Relaxed surfaces of Bi2WTe2O10 (C2/c)

Miller indices refer to the conventional cell with roughly a = 12.7 Å, b = 5.7 Å, c = 12.5 Å, beta = 91.2°. A slab's termination, or an adsorbate's site, needn't be the most stable one. Unless it was free, the lattice is the bulk crystal's, which may come from another functional.

A (100) slab with H added as an adsorbate (8 Bi, 1 H, 40 O, 8 Te and 4 W atoms, net moment 1 μB), relaxed in r2SCAN+rVV10 with the first 42 atoms held:
61
Lattice="5.5841 0 0 0 12.2239 0 0 0 26.4314" pbc="T T F"
O 5.574 5.501 6.168
O 0.01 11.613 6.168
Te 4.129 4.364 6.479
Te 1.455 10.476 6.479
O 2.169 2.998 7.526
O 4.983 2.999 7.452
O 0.601 9.111 7.452
O 3.415 9.11 7.526
Bi 4.357 0.563 7.705
Bi 1.227 6.675 7.705
O 3.349 5.4 7.851
O 2.235 11.512 7.851
O 0.558 1.251 8.891
W 1.057 3.099 8.871
O 0.525 4.927 8.861
O 5.026 7.363 8.891
W 4.527 9.211 8.871
O 5.059 11.039 8.861
O 3.422 0.803 9.79
O 2.162 6.915 9.79
Bi 4.16 5.591 10.011
Bi 1.424 11.703 10.011
O 2.16 3.233 10.261
O 4.985 3.174 10.333
O 0.599 9.286 10.333
O 3.424 9.345 10.261
Te 4.113 1.794 11.267
Te 1.471 7.906 11.267
O 0.056 0.678 11.578
O 5.528 6.79 11.578
O 2.848 5.563 12.353
O 2.736 11.675 12.353
Te 1.321 4.447 12.665
Te 4.263 10.559 12.665
O 2.193 3.067 13.599
O 3.391 9.179 13.599
O 4.952 3.008 13.671
O 0.632 9.12 13.671
Bi 1.368 0.65 13.921
Bi 4.216 6.762 13.921
O 0.63 5.438 14.141
O 4.954 11.55 14.141
O 3.368 5.006 15.025
W 1.803 9.266 14.971
O 3.319 1.348 15.077
W 3.861 3.154 15.064
O 2.338 7.402 15.088
O 2.22 11.181 15.116
O 0.542 0.926 16.049
O 5.132 7.012 16.02
Bi 1.589 5.697 16.175
Bi 3.994 11.83 16.241
O 4.972 3.304 16.409
O 0.527 9.476 16.445
O 2.21 3.284 16.483
O 3.424 9.41 16.474
Te 4.721 8.34 17.283
Te 1.316 1.928 17.437
O 2.751 0.787 17.783
O 2.997 6.984 17.754
H 3.2 6.507 18.567

A (100) slab (8 Bi, 40 O, 8 Te and 4 W atoms), relaxed in r2SCAN+rVV10 with the first 42 atoms held:
60
Lattice="5.5841 0 0 0 12.2239 0 0 0 26.4314" pbc="T T F"
O 5.574 5.501 6.168
O 0.01 11.613 6.168
Te 4.129 4.364 6.479
Te 1.455 10.476 6.479
O 2.169 2.998 7.526
O 4.983 2.999 7.452
O 0.601 9.111 7.452
O 3.415 9.11 7.526
Bi 4.357 0.563 7.705
Bi 1.227 6.675 7.705
O 3.349 5.4 7.851
O 2.235 11.512 7.851
O 0.558 1.251 8.891
W 1.057 3.099 8.871
O 0.525 4.927 8.861
O 5.026 7.363 8.891
W 4.527 9.211 8.871
O 5.059 11.039 8.861
O 3.422 0.803 9.79
O 2.162 6.915 9.79
Bi 4.16 5.591 10.011
Bi 1.424 11.703 10.011
O 2.16 3.233 10.261
O 4.985 3.174 10.333
O 0.599 9.286 10.333
O 3.424 9.345 10.261
Te 4.113 1.794 11.267
Te 1.471 7.906 11.267
O 0.056 0.678 11.578
O 5.528 6.79 11.578
O 2.848 5.563 12.353
O 2.736 11.675 12.353
Te 1.321 4.447 12.665
Te 4.263 10.559 12.665
O 2.193 3.067 13.599
O 3.391 9.179 13.599
O 4.952 3.008 13.671
O 0.632 9.12 13.671
Bi 1.368 0.65 13.921
Bi 4.216 6.762 13.921
O 0.63 5.438 14.141
O 4.954 11.55 14.141
O 3.352 4.99 15.041
O 2.235 11.106 15.039
O 3.315 1.314 15.068
W 3.848 3.142 15.06
O 2.268 7.429 15.069
W 1.736 9.257 15.06
O 0.559 0.837 16.084
O 5.029 6.956 16.08
Bi 1.565 5.684 16.226
Bi 4.019 11.794 16.228
O 4.958 3.237 16.407
O 0.626 9.358 16.405
O 2.185 3.244 16.472
O 3.396 9.356 16.475
Te 1.337 1.881 17.452
Te 4.249 7.994 17.451
O 2.787 0.749 17.762
O 2.803 6.856 17.76

A (100) slab (8 Bi, 40 O, 8 Te and 4 W atoms), relaxed in HSE06+D4 with the first 42 atoms held:
60
Lattice="5.5841 0 0 0 12.2239 0 0 0 26.4314" pbc="T T F"
O 5.574 5.501 6.168
O 0.01 11.613 6.168
Te 4.129 4.364 6.479
Te 1.455 10.476 6.479
O 2.169 2.998 7.526
O 4.983 2.999 7.452
O 0.601 9.111 7.452
O 3.415 9.11 7.526
Bi 4.357 0.563 7.705
Bi 1.227 6.675 7.705
O 3.349 5.4 7.851
O 2.235 11.512 7.851
O 0.558 1.251 8.891
W 1.057 3.099 8.871
O 0.525 4.927 8.861
O 5.026 7.363 8.891
W 4.527 9.211 8.871
O 5.059 11.039 8.861
O 3.422 0.803 9.79
O 2.162 6.915 9.79
Bi 4.16 5.591 10.011
Bi 1.424 11.703 10.011
O 2.16 3.233 10.261
O 4.985 3.174 10.333
O 0.599 9.286 10.333
O 3.424 9.345 10.261
Te 4.113 1.794 11.267
Te 1.471 7.906 11.267
O 0.056 0.678 11.578
O 5.528 6.79 11.578
O 2.848 5.563 12.353
O 2.736 11.675 12.353
Te 1.321 4.447 12.665
Te 4.263 10.559 12.665
O 2.193 3.067 13.599
O 3.391 9.179 13.599
O 4.952 3.008 13.671
O 0.632 9.12 13.671
Bi 1.368 0.65 13.921
Bi 4.216 6.762 13.921
O 0.63 5.438 14.141
O 4.954 11.55 14.141
W 3.841 3.144 15.041
O 3.353 4.995 15.025
W 1.743 9.256 15.041
O 2.231 11.107 15.025
O 3.309 1.318 15.052
O 2.275 7.43 15.052
O 0.556 0.856 16.058
O 5.028 6.968 16.058
Bi 1.585 5.694 16.199
Bi 3.999 11.806 16.199
O 4.934 3.237 16.385
O 0.651 9.349 16.385
O 2.183 3.245 16.454
O 3.401 9.357 16.454
Te 1.336 1.886 17.418
Te 4.248 7.998 17.418
O 2.766 0.748 17.73
O 2.818 6.859 17.73

A (100) slab with H added as an adsorbate (8 Bi, 1 H, 40 O, 8 Te and 4 W atoms, net moment 1 μB), relaxed in HSE06+D4 with the first 42 atoms held:
61
Lattice="5.5841 0 0 0 12.2239 0 0 0 26.4314" pbc="T T F"
O 5.574 5.501 6.168
O 0.01 11.613 6.168
Te 4.129 4.364 6.479
Te 1.455 10.476 6.479
O 2.169 2.998 7.526
O 4.983 2.999 7.452
O 0.601 9.111 7.452
O 3.415 9.11 7.526
Bi 4.357 0.563 7.705
Bi 1.227 6.675 7.705
O 3.349 5.4 7.851
O 2.235 11.512 7.851
O 0.558 1.251 8.891
W 1.057 3.099 8.871
O 0.525 4.927 8.861
O 5.026 7.363 8.891
W 4.527 9.211 8.871
O 5.059 11.039 8.861
O 3.422 0.803 9.79
O 2.162 6.915 9.79
Bi 4.16 5.591 10.011
Bi 1.424 11.703 10.011
O 2.16 3.233 10.261
O 4.985 3.174 10.333
O 0.599 9.286 10.333
O 3.424 9.345 10.261
Te 4.113 1.794 11.267
Te 1.471 7.906 11.267
O 0.056 0.678 11.578
O 5.528 6.79 11.578
O 2.848 5.563 12.353
O 2.736 11.675 12.353
Te 1.321 4.447 12.665
Te 4.263 10.559 12.665
O 2.193 3.067 13.599
O 3.391 9.179 13.599
O 4.952 3.008 13.671
O 0.632 9.12 13.671
Bi 1.368 0.65 13.921
Bi 4.216 6.762 13.921
O 0.63 5.438 14.141
O 4.954 11.55 14.141
W 1.81 9.267 14.95
W 3.852 3.155 15.044
O 3.372 5.009 15.008
O 3.311 1.35 15.055
O 2.345 7.401 15.065
O 2.211 11.187 15.102
O 0.542 0.938 16.026
O 5.134 7.017 16.001
Bi 1.61 5.715 16.144
Bi 3.971 11.844 16.211
O 4.941 3.293 16.389
O 3.441 9.411 16.436
O 0.549 9.451 16.437
O 2.201 3.285 16.455
Te 4.728 8.349 17.246
Te 1.316 1.935 17.401
O 2.734 0.793 17.75
O 3.014 6.992 17.729
H 3.207 6.533 18.55
